Relaxed structures: F-43m TiPtGe(110) on F-43m BAs(110)

2 cells of TiPtGe(110) on 3 of BAs(110), with [001] along [1-1-2]; the film is strained by −1.4% and −1.4% in the plane and +1.3% along its normal. The learned potential PET-MAD placed the film on the substrate, for up to three pairs of terminations. DFT then relaxed up to 6 Å on each side of the interface, with the rest of the substrate held and the rest of the film rigid, and the same atoms of each slab alone.

The interface (42 As, 42 B, 22 Ge, 22 Pt and 22 Ti atoms), relaxed in r2SCAN+rVV10:
150
Lattice="3.3803 4.7805 0 -6.7606 4.7805 0 0 0 60.48" pbc="T T F"
As -0.003 1.116 7.551
As -3.384 5.897 7.551
As -0.003 5.897 7.551
B -1.693 2.119 8.078
B -5.073 6.899 8.078
B -1.693 6.899 8.078
As -5.071 3.611 9.393
As -1.69 3.611 9.393
As 1.69 3.611 9.393
B -3.381 4.776 9.377
B -0.001 4.776 9.377
B -3.381 9.556 9.377
As 0.003 1.188 11.079
B -1.688 2.383 11.095
As -3.378 5.969 11.079
As 0.003 5.969 11.079
B -5.068 7.164 11.095
B -1.688 7.164 11.095
B 0 0 12.771
As -5.07 3.585 12.771
As -1.69 3.585 12.771
As 1.69 3.585 12.771
B -3.38 4.78 12.771
B 0 4.78 12.771
As 0 1.195 14.461
B -1.69 2.39 14.461
B 1.69 2.39 14.461
As -3.38 5.976 14.461
As 0 5.976 14.461
B -1.69 7.171 14.461
B 0 0 16.151
As -5.07 3.585 16.151
As -1.69 3.585 16.151
As 1.69 3.585 16.151
B -3.38 4.78 16.151
B 0 4.78 16.151
As 0 1.195 17.841
B -1.69 2.39 17.841
B 1.69 2.39 17.841
As -3.38 5.976 17.841
As 0 5.976 17.841
B -1.69 7.171 17.841
B 0 0 19.531
As -5.07 3.585 19.531
As -1.69 3.585 19.531
As 1.69 3.585 19.531
B -3.38 4.78 19.531
B 0 4.78 19.531
As 0 1.195 21.222
B -1.69 2.39 21.222
B 1.69 2.39 21.222
As -3.38 5.976 21.222
As 0 5.976 21.222
B -1.69 7.171 21.222
B 0 0 22.912
As -5.07 3.585 22.912
As -1.69 3.585 22.912
As 1.69 3.585 22.912
B -3.38 4.78 22.912
B 0 4.78 22.912
As 0 1.195 24.602
B -1.69 2.39 24.602
B 1.69 2.39 24.602
As -3.38 5.976 24.602
As 0 5.976 24.602
B -1.69 7.171 24.602
As -1.684 3.602 26.28
As 1.676 3.584 26.289
B -3.381 4.772 26.265
B 0.015 4.791 26.316
B 3.365 4.776 26.307
As -1.688 8.361 26.281
B 1.662 2.373 27.948
As -3.413 5.99 27.915
B -1.69 7.107 27.941
As -0.04 1.207 27.999
B -1.672 2.438 27.98
As 0.044 5.982 28.046
As -5.118 3.644 29.486
As -1.711 3.765 29.582
B -3.431 4.897 29.622
As 1.736 3.386 29.73
B 3.335 4.765 29.686
B 0.169 4.803 29.788
Pt 0.314 0.998 31.595
Ti -3.877 5.874 31.62
Ge 1.031 5.859 31.613
Ti -0.323 3.44 31.682
Pt -2.864 3.472 31.92
Ge -1.993 8.172 31.899
Ti 2.929 4.698 33.737
Ge 1.208 2.229 33.811
Pt 0.416 4.651 33.833
Ge -2.12 4.7 33.895
Pt -3.012 7.054 33.862
Ti -0.406 7.057 33.899
Pt 0.375 1.072 35.936
Pt -2.992 3.475 35.985
Ti -0.449 3.482 35.954
Ge 1.226 5.838 35.964
Ti -3.839 5.875 35.953
Ge -2.168 8.243 35.965
Ge 1.209 2.26 38.079
Ge -2.171 4.65 38.079
Pt 0.375 4.667 38.079
Ti 2.916 4.677 38.079
Pt -3.006 7.057 38.079
Ti -0.464 7.068 38.079
Pt 0.375 1.082 40.205
Pt -3.006 3.472 40.205
Ti -0.464 3.482 40.205
Ge 1.209 5.845 40.206
Ti -3.845 5.872 40.205
Ge -2.171 8.235 40.206
Ge 1.209 2.26 42.332
Ge -2.171 4.65 42.332
Pt 0.375 4.667 42.331
Ti 2.916 4.677 42.332
Pt -3.006 7.057 42.331
Ti -0.464 7.068 42.332
Pt 0.375 1.082 44.458
Pt -3.006 3.472 44.458
Ti -0.464 3.482 44.458
Ge 1.209 5.845 44.458
Ti -3.845 5.872 44.458
Ge -2.171 8.235 44.458
Ge 1.209 2.26 46.585
Ge -2.171 4.65 46.585
Pt 0.375 4.667 46.584
Ti 2.916 4.677 46.585
Pt -3.006 7.057 46.584
Ti -0.464 7.068 46.585
Pt 0.375 1.088 48.711
Pt -3.005 3.479 48.711
Ti -0.464 3.485 48.691
Ti -3.844 5.876 48.691
Ge 1.21 5.851 48.695
Ge -2.17 8.241 48.695
Ge 1.219 2.282 50.805
Ge -2.162 4.672 50.805
Pt 0.361 4.659 50.797
Ti 2.908 4.676 50.849
Pt -3.019 7.049 50.797
Ti -0.473 7.066 50.849
Pt 0.356 1.07 52.829
Pt -3.025 3.46 52.829
Ti -0.469 3.491 52.911
Ti -3.849 5.882 52.911
Ge 1.184 5.822 53.023
Ge -2.196 8.213 53.023

The strained slab of F-43m TiPtGe(110) alone (22 Ge, 22 Pt and 22 Ti atoms), relaxed in r2SCAN+rVV10:
66
Lattice="3.3803 4.7805 0 -6.7606 4.7805 0 0 0 34.56" pbc="T T F"
Ge 1.015 5.78 6.58
Ge -2.365 8.17 6.58
Ti -0.602 3.492 6.707
Ti -3.983 5.882 6.707
Pt 0.218 1.067 6.78
Pt -3.163 3.457 6.78
Ge 1.051 2.244 8.804
Ge -2.329 4.634 8.804
Pt 0.188 4.608 8.81
Ti 2.744 4.638 8.755
Pt -3.192 6.998 8.81
Ti -0.636 7.028 8.755
Pt 0.206 1.047 10.908
Pt -3.174 3.438 10.908
Ti -0.637 3.44 10.917
Ti -4.017 5.83 10.917
Ge 1.04 5.812 10.909
Ge -2.34 8.203 10.909
Ge 1.041 2.224 13.029
Ge -2.339 4.614 13.029
Pt 0.206 4.631 13.028
Ti 2.748 4.641 13.029
Pt -3.174 7.021 13.028
Ti -0.633 7.032 13.029
Pt 0.206 1.046 15.155
Pt -3.174 3.436 15.155
Ti -0.633 3.446 15.155
Ti -4.013 5.837 15.155
Ge 1.041 5.809 15.156
Ge -2.339 8.199 15.156
Ge 1.041 2.224 17.282
Ge -2.339 4.614 17.282
Pt 0.206 4.631 17.281
Ti 2.748 4.641 17.282
Pt -3.174 7.021 17.281
Ti -0.633 7.032 17.282
Pt 0.206 1.046 19.408
Pt -3.174 3.436 19.408
Ti -0.633 3.446 19.408
Ti -4.013 5.837 19.408
Ge 1.041 5.809 19.408
Ge -2.339 8.199 19.408
Ge 1.041 2.224 21.535
Ge -2.339 4.614 21.535
Pt 0.206 4.631 21.534
Ti 2.748 4.641 21.534
Pt -3.174 7.021 21.534
Ti -0.633 7.032 21.534
Ti -0.633 3.449 23.641
Ti -4.013 5.84 23.641
Ge 1.042 5.815 23.645
Ge -2.338 8.205 23.645
Pt 0.207 1.052 23.661
Pt -3.174 3.443 23.661
Pt 0.193 4.623 25.747
Pt -3.188 7.013 25.747
Ge 1.05 2.246 25.755
Ge -2.33 4.636 25.755
Ti 2.739 4.64 25.799
Ti -0.641 7.03 25.799
Pt 0.187 1.034 27.779
Pt -3.193 3.424 27.779
Ti -0.637 3.455 27.861
Ti -4.017 5.846 27.861
Ge 1.016 5.786 27.973
Ge -2.365 8.177 27.973
